Relaxed structures from a DFT study of the Σ11 (332)[1-10] symmetric tilt grain boundary in diamond-cubic C

They can include metastable forms and reference structures, such as a clean host or a free molecule. Learned potentials proposed many of the starting structures, and made any amorphous part.

One form of the boundary (C104), relaxed in r2SCAN:
104
Lattice="2.5173 0 0 0 11.8073 0 0 0 19.8932" pbc="T T T"
C 1.888 8.205 0.043
C 0.629 7.401 0.383
C 0.629 10.31 0.546
C 1.888 0.679 0.948
C 1.888 9.506 0.886
C 0.629 2.823 1.248
C 0.629 11.664 1.315
C 1.888 4.959 1.511
C 1.888 2.034 1.688
C 0.629 4.165 1.947
C 0.629 7.124 1.867
C 1.888 6.328 2.189
C 1.888 9.216 2.382
C 0.629 8.414 2.74
C 0.629 11.372 2.831
C 1.888 10.522 3.179
C 1.888 1.78 3.276
C 0.629 3.944 3.516
C 0.629 0.949 3.617
C 1.888 6.075 3.624
C 1.888 3.204 4.019
C 0.629 5.343 4.043
C 0.629 8.076 4.287
C 1.888 7.27 4.549
C 1.888 10.139 4.694
C 0.629 0.49 5.059
C 0.629 9.34 5.124
C 1.888 11.455 5.345
C 0.629 5.551 5.53
C 1.888 3.437 5.752
C 1.888 6.393 5.816
C 0.629 4.235 6.181
C 0.629 1.366 6.326
C 1.888 2.172 6.588
C 1.888 11.247 6.832
C 0.629 9.108 6.856
C 0.629 0.171 7.251
C 1.888 6.852 7.258
C 1.888 9.848 7.359
C 0.629 7.684 7.599
C 0.629 4.618 7.696
C 1.888 5.469 8.044
C 1.888 2.511 8.135
C 0.629 3.312 8.493
C 0.629 0.425 8.686
C 1.888 10.068 8.928
C 1.888 1.221 9.008
C 0.629 7.938 9.187
C 0.629 10.863 9.364
C 1.888 5.76 9.56
C 1.888 8.727 9.627
C 0.629 6.583 9.927
C 0.629 3.602 9.989
C 1.888 4.406 10.33
C 1.888 1.497 10.492
C 0.629 2.302 10.833
C 0.629 11.128 10.895
C 1.888 8.984 11.194
C 1.888 0.143 11.262
C 0.629 6.848 11.457
C 0.629 9.773 11.635
C 1.888 4.683 11.814
C 1.888 7.643 11.893
C 0.629 5.479 12.135
C 0.629 2.592 12.329
C 1.888 3.393 12.687
C 1.888 0.435 12.777
C 0.629 1.285 13.125
C 0.629 10.027 13.223
C 1.888 7.863 13.462
C 0.629 5.733 13.57
C 1.888 10.858 13.563
C 1.888 6.464 13.99
C 0.629 8.603 13.966
C 1.888 3.731 14.234
C 0.629 4.537 14.496
C 0.629 1.668 14.64
C 1.888 11.318 15.006
C 1.888 2.467 15.07
C 0.629 0.353 15.292
C 1.888 6.256 15.476
C 0.629 8.371 15.698
C 0.629 5.414 15.762
C 1.888 7.572 16.128
C 1.888 10.441 16.272
C 0.629 9.635 16.534
C 0.629 0.561 16.778
C 1.888 2.699 16.802
C 0.629 4.955 17.205
C 1.888 11.636 17.198
C 0.629 1.959 17.306
C 1.888 4.124 17.545
C 1.888 7.189 17.643
C 0.629 6.339 17.991
C 0.629 9.297 18.081
C 1.888 8.495 18.439
C 1.888 11.383 18.633
C 0.629 1.739 18.875
C 0.629 10.587 18.955
C 1.888 3.869 19.133
C 1.888 0.944 19.311
C 0.629 6.047 19.507
C 0.629 3.081 19.574
C 1.888 5.224 19.873

One form of the boundary (C108), relaxed in r2SCAN:
108
Lattice="2.5173 0 0 0 11.8073 0 0 0 20.7949" pbc="T T T"
C 0 4.424 0.177
C 0 7.386 0.177
C 1.259 9.515 0.489
C 1.259 6.578 0.571
C 0 11.704 0.807
C 0 8.734 0.914
C 1.259 10.884 1.153
C 1.259 2.02 1.267
C 0 1.219 1.609
C 0 4.144 1.726
C 1.259 3.336 2.116
C 1.259 6.311 2.107
C 0 5.48 2.49
C 0 8.498 2.459
C 1.259 10.628 2.608
C 1.259 7.707 2.837
C 0 0.912 3.097
C 0 9.901 3.107
C 1.259 0.093 3.367
C 1.259 3.014 3.723
C 0 2.162 4.022
C 0 5.189 4.038
C 1.259 7.4 4.31
C 1.259 4.398 4.507
C 0 6.576 4.646
C 0 10.37 4.694
C 1.259 11.254 4.718
C 0 1.488 5.43
C 1.259 8.425 5.542
C 1.259 0.588 5.646
C 0 9.276 5.754
C 0 6.524 6.145
C 1.259 4.402 6.251
C 1.259 7.291 6.526
C 0 5.166 6.723
C 0 2.255 6.751
C 1.259 3.072 7.038
C 1.259 0.233 7.146
C 0 9.763 7.343
C 0 0.981 7.603
C 1.259 10.586 7.719
C 1.259 7.638 7.953
C 0 5.466 8.281
C 0 8.454 8.263
C 1.259 3.359 8.614
C 1.259 6.282 8.683
C 0 1.224 9.049
C 0 4.149 9.028
C 1.259 10.842 9.31
C 1.259 2.033 9.395
C 0 11.645 9.708
C 0 8.725 9.775
C 1.259 9.517 10.136
C 1.259 6.564 10.207
C 0 4.421 10.574
C 0 7.384 10.574
C 1.259 2.292 10.886
C 1.259 5.229 10.969
C 0 0.104 11.205
C 0 3.073 11.311
C 1.259 0.923 11.551
C 1.259 9.787 11.664
C 0 10.588 12.006
C 0 7.663 12.124
C 1.259 5.497 12.505
C 1.259 8.471 12.513
C 0 3.309 12.857
C 0 6.327 12.888
C 1.259 1.179 13.006
C 1.259 4.101 13.234
C 0 1.907 13.504
C 0 10.896 13.494
C 1.259 11.715 13.765
C 1.259 8.793 14.12
C 0 6.618 14.436
C 0 9.645 14.42
C 1.259 4.407 14.707
C 1.259 7.409 14.904
C 0 5.231 15.043
C 1.259 0.553 15.115
C 0 1.437 15.091
C 0 10.319 15.828
C 1.259 3.382 15.939
C 1.259 11.219 16.043
C 0 2.531 16.152
C 0 5.283 16.542
C 1.259 7.405 16.649
C 1.259 4.516 16.924
C 0 6.641 17.121
C 0 9.552 17.149
C 1.259 8.736 17.435
C 1.259 11.574 17.543
C 0 2.044 17.741
C 0 10.827 18
C 1.259 1.221 18.116
C 1.259 4.169 18.351
C 0 3.354 18.66
C 0 6.342 18.679
C 1.259 8.448 19.011
C 1.259 5.525 19.08
C 0 7.658 19.426
C 0 10.583 19.446
C 1.259 0.965 19.707
C 1.259 9.774 19.793
C 0 0.163 20.106
C 0 3.082 20.173
C 1.259 2.29 20.533
C 1.259 5.243 20.604

One form of the boundary (C108), relaxed in r2SCAN:
108
Lattice="2.5173 0 0 0 11.8073 0 0 0 20.6771" pbc="T T T"
C 0 4.692 0.07
C 0 7.656 0.091
C 1.259 9.791 0.427
C 1.259 6.844 0.478
C 0 0.123 0.744
C 0 9.005 0.855
C 1.259 2.286 1.11
C 1.259 11.131 1.159
C 0 1.491 1.428
C 0 4.398 1.575
C 1.259 3.591 1.946
C 1.259 6.551 2.008
C 0 5.7 2.363
C 0 8.751 2.458
C 1.259 10.913 2.726
C 1.259 7.925 2.799
C 0 1.238 2.853
C 0 10.175 3.221
C 1.259 0.507 3.266
C 1.259 3.25 3.495
C 0 2.443 3.765
C 0 5.313 3.884
C 1.259 7.47 4.246
C 1.259 4.514 4.319
C 0 6.627 4.533
C 1.259 0.723 4.751
C 0 1.566 5.038
C 0 10.418 4.965
C 1.259 11.217 5.4
C 1.259 8.346 5.519
C 0 9.154 5.789
C 0 6.41 6.018
C 1.259 4.271 6.063
C 1.259 7.142 6.431
C 0 2.021 6.485
C 0 5.01 6.558
C 1.259 2.848 6.826
C 1.259 11.604 6.921
C 0 0.647 7.276
C 0 9.495 7.338
C 1.259 10.302 7.709
C 1.259 7.395 7.856
C 0 5.227 8.125
C 0 8.189 8.174
C 1.259 3.101 8.429
C 1.259 6.026 8.54
C 0 0.94 8.806
C 0 3.887 8.857
C 1.259 1.752 9.193
C 1.259 10.595 9.214
C 0 8.46 9.639
C 0 11.415 9.573
C 1.259 6.296 10.049
C 1.259 9.251 9.983
C 0 4.151 10.43
C 0 7.116 10.408
C 1.259 2.017 10.766
C 1.259 4.963 10.817
C 0 11.685 11.083
C 0 2.803 11.193
C 1.259 9.521 11.449
C 1.259 0.676 11.498
C 0 10.316 11.766
C 0 7.409 11.914
C 1.259 5.257 12.347
C 1.259 8.216 12.284
C 0 6.107 12.701
C 0 3.056 12.796
C 1.259 0.894 13.065
C 1.259 3.883 13.137
C 0 10.569 13.192
C 0 1.632 13.559
C 1.259 11.301 13.605
C 1.259 8.557 13.833
C 0 9.365 14.104
C 0 6.494 14.222
C 1.259 4.337 14.584
C 1.259 7.293 14.658
C 0 5.181 14.871
C 1.259 11.084 15.09
C 0 1.39 15.303
C 0 10.241 15.377
C 1.259 0.591 15.739
C 1.259 3.461 15.857
C 0 2.654 16.128
C 0 5.397 16.356
C 1.259 7.536 16.402
C 1.259 4.665 16.769
C 0 9.786 16.824
C 0 6.798 16.896
C 1.259 8.96 17.165
C 1.259 0.203 17.26
C 0 11.16 17.614
C 0 2.313 17.677
C 1.259 1.506 18.047
C 1.259 4.413 18.195
C 0 3.618 18.513
C 0 6.58 18.463
C 1.259 8.706 18.768
C 1.259 5.781 18.878
C 0 10.867 19.144
C 0 7.92 19.195
C 1.259 10.055 19.531
C 1.259 1.212 19.553
C 0 0.392 19.912
C 0 3.348 19.978
C 1.259 2.556 20.322
C 1.259 5.512 20.388

The cleaved cell (C108), relaxed in r2SCAN with forces of up to 0.21 eV/Å left:
108
Lattice="2.5173 0 0 0 11.8073 0 0 0 33.7949" pbc="T T F"
C 1.258 2.653 6.113
C 2.516 3.363 6.062
C 2.516 4.812 6.131
C 1.258 5.512 6.252
C 1.258 1.236 6.421
C 2.517 0.563 6.651
C 1.258 6.885 6.757
C 2.516 7.514 7.087
C 2.517 11.061 7.298
C 1.258 10.456 7.656
C 0 8.378 8.37
C 1.259 9.249 8.603
C 1.259 2.251 9.235
C 0.001 2.924 9.24
C 1.259 6.382 9.216
C 0 7.198 9.391
C 0.001 0.112 9.761
C 1.259 0.902 9.886
C 0.001 4.213 9.975
C 1.259 5.095 9.963
C 1.259 9.762 10.186
C 0.001 10.601 10.479
C 0.001 7.718 10.883
C 1.259 8.544 11.179
C 1.26 1.349 11.446
C 1.26 5.637 11.412
C 0.001 3.609 11.56
C 0.001 6.46 11.722
C 0.001 2.099 11.916
C 0.001 11.018 12.015
C 1.26 4.278 12.082
C 1.26 0.063 12.255
C 1.26 8.953 12.781
C 0.001 9.818 13.032
C 0.001 6.786 13.22
C 1.26 4.569 13.508
C 1.26 0.733 13.632
C 0.001 1.615 13.637
C 1.26 7.583 13.65
C 0.001 5.397 13.828
C 0.001 10.519 14.434
C 1.26 11.423 14.627
C 1.26 3.541 14.664
C 0.001 2.684 14.807
C 0.001 5.44 15.301
C 1.26 7.58 15.351
C 1.26 4.668 15.675
C 0.001 6.813 15.839
C 0.001 9.747 15.774
C 1.26 8.931 16.084
C 1.26 11.775 16.165
C 0.001 2.209 16.431
C 0.001 11.024 16.624
C 1.26 1.399 16.796
C 1.26 4.334 17.087
C 0.001 3.524 17.389
C 0.001 6.524 17.378
C 1.26 8.651 17.653
C 1.26 5.701 17.789
C 0.001 7.864 18.073
C 0.001 10.778 18.087
C 1.26 1.142 18.398
C 1.26 9.97 18.438
C 0.001 0.34 18.783
C 0.001 3.257 18.911
C 1.26 2.462 19.258
C 1.26 5.433 19.308
C 0.001 7.599 19.592
C 0.001 4.623 19.711
C 1.26 9.701 19.938
C 1.26 6.802 19.978
C 0.001 0.06 20.285
C 0.001 8.918 20.356
C 1.26 11.048 20.629
C 1.26 2.186 20.788
C 0.001 1.364 21.118
C 0.001 4.364 21.317
C 1.26 6.587 21.464
C 1.26 3.517 21.661
C 0.001 5.869 21.936
C 0.001 8.658 21.919
C 1.26 10.738 22.087
C 1.26 7.879 22.267
C 0.001 0.976 22.603
C 0.001 10.007 22.564
C 1.26 0.153 22.881
C 1.26 3.041 23.227
C 0.001 2.227 23.51
C 0.001 6.339 23.544
C 1.26 7.23 23.691
C 1.26 4.306 23.995
C 0.001 4.964 24.079
C 0.001 10.295 24.16
C 1.26 11.21 24.283
C 0.001 1.442 24.816
C 1.26 0.749 24.985
C 1.259 8.129 25.071
C 0.001 9.057 25.205
C 1.259 6.982 26.143
C 0.001 6.376 26.514
C 0 9.927 26.512
C 1.259 10.494 26.939
C 0 5.036 27.13
C 1.259 4.35 27.342
C 1.259 0.038 27.541
C 1.259 2.918 27.647
C 0 0.74 27.702
C 0 2.201 27.733

The cleaved cell (C108, net moment 6.4 μB), relaxed in r2SCAN with forces of up to 0.21 eV/Å left:
108
Lattice="2.5173 0 0 0 11.8073 0 0 0 33.7949" pbc="T T F"
C 0.001 9.409 5.992
C 0.001 7.958 6.051
C 1.26 10.115 6.063
C 1.26 7.257 6.16
C 1.26 5.848 6.516
C 1.26 11.504 6.53
C 0.001 5.178 6.745
C 0.001 0.316 6.877
C 0.001 3.848 7.343
C 1.26 3.234 7.674
C 0.001 1.092 8.215
C 1.26 1.954 8.514
C 1.26 10.812 8.918
C 0.001 11.601 9.118
C 0.001 8.692 9.26
C 0.001 7.304 9.489
C 1.26 9.449 9.521
C 1.26 6.613 9.619
C 1.26 2.314 10.125
C 0.001 4.52 10.091
C 1.26 5.294 10.323
C 0.001 0.153 10.607
C 0.001 3.112 10.568
C 1.26 0.978 10.907
C 1.26 9.799 11.138
C 0.001 10.617 11.428
C 0.001 7.756 11.796
C 1.26 5.58 11.952
C 1.26 8.525 12.022
C 0.001 3.351 12.218
C 0.001 6.388 12.348
C 1.26 1.244 12.382
C 1.26 4.15 12.609
C 0.001 1.967 12.879
C 0.001 10.952 12.92
C 1.26 11.776 13.167
C 1.26 8.875 13.641
C 0.001 6.666 13.912
C 0.001 9.724 13.899
C 1.26 4.445 14.114
C 1.26 7.465 14.38
C 1.26 0.623 14.52
C 0.001 1.501 14.49
C 0.001 5.269 14.469
C 0.001 10.412 15.281
C 1.26 3.425 15.357
C 1.26 11.306 15.485
C 0.001 2.578 15.566
C 0.001 5.326 15.967
C 1.26 7.463 16.089
C 1.26 4.558 16.342
C 0.001 6.694 16.549
C 0.001 9.627 16.592
C 1.26 8.809 16.872
C 1.26 11.641 16.997
C 0.001 2.088 17.178
C 0.001 10.892 17.459
C 1.26 1.271 17.567
C 1.26 4.215 17.767
C 0.001 3.396 18.079
C 0.001 6.405 18.09
C 1.26 8.525 18.445
C 1.26 5.585 18.477
C 0.001 7.738 18.838
C 0.001 10.644 18.917
C 1.26 1.009 19.177
C 1.26 9.841 19.269
C 0.001 0.208 19.591
C 0.001 3.124 19.593
C 1.26 2.33 19.974
C 1.26 5.307 19.979
C 0.001 4.482 20.335
C 0.001 7.471 20.367
C 1.26 6.669 20.712
C 1.26 9.578 20.786
C 0.001 11.747 21.117
C 0.001 8.793 21.189
C 1.26 2.065 21.52
C 1.26 10.937 21.493
C 0.001 1.256 21.894
C 0.001 4.219 21.886
C 1.26 6.379 22.224
C 1.26 3.423 22.263
C 0.001 5.597 22.438
C 0.001 8.532 22.769
C 1.26 10.678 22.998
C 1.26 7.723 23.093
C 0.001 0.959 23.457
C 0.001 9.934 23.472
C 1.26 0.151 23.791
C 1.26 3.07 23.893
C 0.001 2.298 24.076
C 1.26 7.053 24.43
C 1.26 4.347 24.654
C 0.001 5.009 24.817
C 0.001 6.449 24.754
C 0.001 10.363 25.146
C 1.26 11.281 25.214
C 0.001 9.254 26.19
C 1.26 0.568 26.287
C 1.26 8.707 26.632
C 0.001 1.171 26.655
C 0.001 2.494 27.286
C 1.26 7.442 27.37
C 1.26 3.173 27.506
C 0.001 6.764 27.595
C 1.26 4.606 27.779
C 0.001 5.32 27.803

The cleaved cell (C108, net moment 4 μB), relaxed in r2SCAN under constraints:
108
Lattice="2.5173 0 0 0 11.8073 0 0 0 33.7949" pbc="T T F"
C 0 9.508 6.08
C 1.259 10.218 6.103
C 0 8.071 6.302
C 1.259 7.39 6.502
C 1.259 11.62 6.537
C 0 0.44 6.88
C 1.259 6.061 7.102
C 0 5.449 7.44
C 1.259 3.366 8.037
C 0 1.159 8.258
C 0 4.153 8.256
C 1.259 1.991 8.624
C 1.259 10.84 8.84
C 0 11.619 9.076
C 0 8.697 9.239
C 1.259 9.474 9.439
C 1.259 6.598 9.713
C 0 4.421 9.93
C 0 7.384 9.93
C 1.259 2.292 10.242
C 1.259 5.229 10.325
C 0 0.104 10.561
C 0 3.073 10.667
C 1.259 0.923 10.907
C 1.259 9.787 11.02
C 0 10.588 11.362
C 0 7.663 11.48
C 1.259 5.497 11.861
C 1.259 8.471 11.869
C 0 3.309 12.213
C 0 6.327 12.244
C 1.259 1.179 12.362
C 1.259 4.101 12.59
C 0 1.907 12.86
C 0 10.896 12.85
C 1.259 11.715 13.121
C 1.259 8.793 13.476
C 0 6.618 13.792
C 0 9.645 13.776
C 1.259 4.407 14.063
C 1.259 7.409 14.26
C 0 1.437 14.447
C 0 5.231 14.4
C 1.259 0.553 14.471
C 0 10.319 15.184
C 1.259 3.382 15.295
C 1.259 11.219 15.399
C 0 2.531 15.508
C 0 5.283 15.898
C 1.259 7.405 16.005
C 1.259 4.516 16.28
C 0 6.641 16.477
C 0 9.552 16.505
C 1.259 8.736 16.791
C 1.259 11.574 16.899
C 0 2.044 17.097
C 0 10.827 17.357
C 1.259 1.221 17.472
C 1.259 4.169 17.707
C 0 3.354 18.016
C 0 6.342 18.035
C 1.259 5.525 18.436
C 1.259 8.448 18.367
C 0 7.658 18.782
C 0 10.583 18.802
C 1.259 0.965 19.063
C 1.259 9.774 19.149
C 0 0.163 19.462
C 0 3.082 19.529
C 1.259 2.29 19.889
C 1.259 5.243 19.96
C 0 4.424 20.295
C 0 7.408 20.306
C 1.259 6.61 20.666
C 1.259 9.523 20.683
C 0 11.696 21.004
C 0 8.739 21.1
C 1.259 2.009 21.433
C 1.259 10.885 21.384
C 0 1.199 21.798
C 0 4.156 21.834
C 1.259 3.359 22.201
C 1.259 6.323 22.171
C 0 5.536 22.394
C 0 8.482 22.685
C 1.259 10.627 22.896
C 1.259 7.675 23.02
C 0 0.902 23.362
C 0 9.884 23.374
C 1.259 0.095 23.693
C 1.259 3.008 23.815
C 0 2.233 23.997
C 1.259 7.009 24.36
C 1.259 4.288 24.577
C 0 4.956 24.727
C 0 6.401 24.68
C 0 10.308 25.047
C 1.259 11.226 25.117
C 0 9.198 26.094
C 1.259 0.511 26.193
C 1.259 8.651 26.54
C 0 1.114 26.561
C 0 2.437 27.194
C 1.259 7.388 27.283
C 1.259 3.117 27.415
C 0 6.709 27.507
C 1.259 4.549 27.69
C 0 5.265 27.715

The cleaved cell (C108, net moment 2 μB), relaxed in r2SCAN under constraints:
108
Lattice="2.5173 0 0 0 11.8073 0 0 0 33.7949" pbc="T T F"
C 1.258 4.471 6.269
C 0 5.184 6.298
C 1.258 3.058 6.68
C 0 6.582 6.759
C 0 2.446 7.033
C 1.259 7.172 7.144
C 1.259 10.905 7.745
C 0 10.231 7.823
C 0 1.377 8.129
C 1.258 0.494 8.288
C 1.259 8.073 8.41
C 0 8.956 8.616
C 0 4.796 9.031
C 1.259 4.153 9.109
C 0 2.09 9.549
C 1.259 6.99 9.513
C 0 6.126 9.612
C 1.259 2.89 9.837
C 1.259 0.12 9.91
C 0 9.632 10.194
C 0 0.857 10.375
C 1.259 10.484 10.512
C 1.259 7.622 10.875
C 0 8.423 11.139
C 0 5.639 11.188
C 1.259 3.337 11.401
C 1.259 6.344 11.662
C 0 1.185 11.848
C 0 4.168 11.777
C 1.259 10.812 12.141
C 1.259 2.014 12.211
C 0 11.623 12.538
C 0 8.716 12.64
C 1.259 9.507 12.99
C 1.259 6.58 13.113
C 0 4.421 13.424
C 0 7.384 13.424
C 1.259 2.292 13.736
C 1.259 5.229 13.818
C 0 0.104 14.054
C 0 3.073 14.161
C 1.259 0.923 14.4
C 1.259 9.787 14.514
C 0 10.588 14.856
C 0 7.663 14.973
C 1.259 5.497 15.354
C 1.259 8.471 15.363
C 0 3.309 15.706
C 0 6.327 15.737
C 1.259 1.179 15.855
C 1.259 4.101 16.084
C 0 10.896 16.344
C 0 1.907 16.354
C 1.259 11.715 16.614
C 1.259 8.793 16.969
C 0 6.618 17.285
C 0 9.645 17.269
C 1.259 4.407 17.556
C 1.259 7.409 17.754
C 0 1.437 17.941
C 0 5.231 17.893
C 1.259 0.553 17.965
C 0 10.319 18.677
C 1.259 3.382 18.788
C 1.259 11.219 18.893
C 0 2.531 19.001
C 0 5.283 19.391
C 1.259 7.405 19.498
C 1.259 4.516 19.773
C 0 6.641 19.97
C 0 9.552 19.998
C 1.259 8.736 20.285
C 1.259 11.574 20.392
C 0 2.044 20.59
C 0 10.827 20.85
C 1.259 1.221 20.965
C 1.259 4.169 21.2
C 0 3.354 21.51
C 0 6.342 21.528
C 1.259 5.525 21.929
C 1.259 8.448 21.861
C 0 7.658 22.275
C 0 10.583 22.296
C 1.259 0.965 22.556
C 1.259 9.774 22.642
C 0 0.163 22.955
C 0 3.082 23.022
C 1.259 2.29 23.382
C 1.259 5.243 23.454
C 0 4.444 23.813
C 0 7.383 23.846
C 1.259 6.609 24.074
C 1.259 9.499 24.232
C 0 8.732 24.471
C 0 11.673 24.465
C 1.259 10.899 24.722
C 1.259 1.969 24.984
C 0 1.15 25.336
C 0 4.113 25.454
C 1.259 3.318 25.627
C 0 5.387 26.298
C 1.259 6.005 26.624
C 0 0.407 26.694
C 1.259 11.577 27.019
C 1.259 7.347 27.192
C 0 8.034 27.365
C 0 9.477 27.526
C 1.259 10.184 27.479
